Relaxed surfaces of Ga2Ti5N3 (R-3m)

Miller indices refer to the conventional cell with roughly a = 3.0 Å, c = 47.2 Å. A slab's termination, or an adsorbate's site, needn't be the most stable one. Unless it was free, the lattice is the bulk crystal's, which may come from another functional.

A (0001) slab (2 Ga, 3 N and 5 Ti atoms), relaxed in r2SCAN with the first 7 atoms held:
10
Lattice="2.9984 0 0 -1.4992 2.5967 0 0 0 28.2147" pbc="T T F"
Ti 0 0 6.124
N 0 1.731 7.247
Ti 1.499 0.866 8.396
Ga 0 0 10.569
Ti 1.499 0.866 12.724
N 0 1.731 13.848
Ti 0 0 15.092
N 1.499 0.866 16.326
Ti 0 1.731 17.492
Ga 0 0 19.629

A (0001) slab with OH added as an adsorbate (6 Ga, 1 H, 9 N, 1 O and 15 Ti atoms), relaxed in r2SCAN with the first 21 atoms held:
32
Lattice="0 5.1933 0 -4.4976 2.5967 0 0 0 28.2147" pbc="T T F"
Ga 0 0 6.078
Ga -1.499 2.597 6.078
Ga -2.998 5.193 6.078
Ti -2.998 1.731 8.215
Ti 0 1.731 8.215
Ti -1.499 4.328 8.215
N -1.499 0.866 9.378
N -2.998 3.462 9.378
N 0 3.462 9.378
Ti 0 0 10.623
Ti -1.499 2.597 10.623
Ti -2.998 5.193 10.623
N -2.998 1.731 11.867
N 0 1.731 11.867
N -1.499 4.328 11.867
Ti -1.499 0.866 12.991
Ti -2.998 3.462 12.991
Ti 0 3.462 12.991
Ga 0 0 15.145
Ga -1.499 2.597 15.145
Ga -2.998 5.193 15.145
Ti -1.5 0.867 17.317
Ti -2.999 3.464 17.305
Ti -0.001 3.464 17.317
N -2.999 1.746 18.466
N -4.488 4.323 18.466
N -1.511 4.323 18.465
Ti -4.49 2.604 19.591
Ti -1.509 2.604 19.591
Ti -2.999 5.185 19.59
O -2.999 3.465 20.826
H -2.999 3.465 21.786

A (0001) slab with OH added as an adsorbate (6 Ga, 1 H, 9 N, 1 O and 15 Ti atoms), relaxed in r2SCAN with the first 21 atoms held:
32
Lattice="0 5.1933 0 -4.4976 2.5967 0 0 0 28.2147" pbc="T T F"
Ga 0 0 6.078
Ga -1.499 2.597 6.078
Ga -2.998 5.193 6.078
Ti -2.998 1.731 8.215
Ti 0 1.731 8.215
Ti -1.499 4.328 8.215
N -1.499 0.866 9.378
N -2.998 3.462 9.378
N 0 3.462 9.378
Ti 0 0 10.623
Ti -1.499 2.597 10.623
Ti -2.998 5.193 10.623
N -2.998 1.731 11.867
N 0 1.731 11.867
N -1.499 4.328 11.867
Ti -1.499 0.866 12.991
Ti -2.998 3.462 12.991
Ti 0 3.462 12.991
Ga 0 0 15.145
Ga -1.499 2.597 15.145
Ga -2.998 5.193 15.145
Ti -1.499 0.884 17.318
Ti -3.014 3.453 17.318
Ti -4.481 6.049 17.318
N -1.499 4.328 18.384
N -2.998 1.731 18.473
N 0 1.731 18.473
Ti -1.499 2.648 19.601
Ti -2.953 5.167 19.601
Ti -0.045 5.167 19.601
O -1.499 4.327 20.895
H -1.499 4.327 21.855
